Relaxed surfaces of TiO2 (P-31m)

Miller indices refer to the conventional cell with roughly a = 9.9 Å, c = 4.4 Å. A slab's termination, or an adsorbate's site, needn't be the most stable one. Unless it was free, the lattice is the bulk crystal's, which may come from another functional.

A (11-20) slab (72 O and 36 Ti atoms), relaxed in r2SCAN with the first 36 atoms held:
108
Lattice="4.3983 0 0 0 17.0798 0 0 0 28.7078" pbc="T T F"
O 1.155 0 12.32
O 1.21 2.869 12.32
O 1.024 5.681 12.309
O 1.21 8.54 12.281
O 1.024 11.399 12.309
O 1.21 14.211 12.32
Ti 0 4.27 13.128
Ti 2.199 7.089 13.081
Ti 2.199 9.99 13.081
Ti 0 12.81 13.128
Ti 2.199 1.451 13.176
Ti 2.199 15.629 13.176
O 3.375 2.859 13.947
O 3.188 5.671 13.937
O 3.243 8.54 13.936
O 3.188 11.409 13.937
O 3.375 14.221 13.947
O 3.188 0 13.976
O 1.024 1.415 14.781
O 1.024 4.266 14.76
O 1.155 7.105 14.765
O 1.155 9.975 14.765
O 1.024 12.814 14.76
O 1.024 15.665 14.781
Ti 0 0 15.594
Ti 0 2.847 15.594
Ti 2.199 5.639 15.594
Ti 0 8.54 15.594
Ti 2.199 11.441 15.594
Ti 0 14.233 15.594
O 3.375 1.415 16.406
O 3.375 4.266 16.427
O 3.243 7.105 16.422
O 3.243 9.975 16.422
O 3.375 12.814 16.427
O 3.375 15.665 16.406
O 1.72 0 7.193
O 0.955 2.781 7.337
O 0.955 14.299 7.337
O 1.212 5.662 7.436
O 1.624 8.54 7.385
O 1.212 11.417 7.436
Ti 1.981 1.509 8.197
Ti 0.285 4.263 8.165
Ti 0.285 12.817 8.165
Ti 1.981 15.571 8.197
Ti 2.086 7.035 8.351
Ti 2.086 10.045 8.351
O 3.153 2.854 8.95
O 3.431 5.669 8.948
O 3.431 11.41 8.948
O 3.153 14.226 8.95
O 3.335 0 9.114
O 3.301 8.54 9.113
O 1.134 1.446 9.821
O 1.055 4.273 9.811
O 1.055 12.807 9.811
O 1.134 15.634 9.821
O 1.061 7.114 9.871
O 1.061 9.966 9.871
Ti 4.31 0 10.594
Ti 4.334 5.676 10.631
Ti 4.319 8.54 10.642
Ti 4.334 11.404 10.631
Ti 2.301 2.883 10.66
Ti 2.301 14.197 10.66
O 3.246 1.464 11.49
O 3.376 4.274 11.471
O 3.373 7.1 11.457
O 3.373 9.979 11.457
O 3.376 12.805 11.471
O 3.246 15.616 11.49
O 1.191 0 17.198
O 1.041 2.882 17.239
O 1.041 14.197 17.239
O 1.198 5.663 17.273
O 1.15 8.54 17.286
O 1.198 11.417 17.273
Ti 2.125 1.501 17.938
Ti 2.125 15.579 17.938
Ti 0.088 4.337 18.11
Ti 0.088 12.743 18.11
Ti 2.11 7.09 18.177
Ti 2.11 9.99 18.177
O 3.279 0 18.729
O 3.222 2.862 18.834
O 3.222 14.217 18.834
O 3.35 5.678 18.945
O 3.217 8.54 18.922
O 3.35 11.401 18.945
O 1.26 1.429 19.651
O 1.112 7.107 19.719
O 1.112 9.973 19.719
O 1.26 15.65 19.651
O 0.919 4.259 19.782
O 0.919 12.821 19.782
Ti 4.275 0 20.211
Ti 4.326 8.54 20.41
Ti 2.488 2.768 20.486
Ti 2.488 14.312 20.486
Ti 4.125 5.576 20.624
Ti 4.125 11.504 20.624
O 3.481 1.409 21.168
O 3.481 15.671 21.168
O 3.099 4.275 21.388
O 3.099 12.805 21.388
O 3.786 7.13 21.494
O 3.786 9.95 21.494
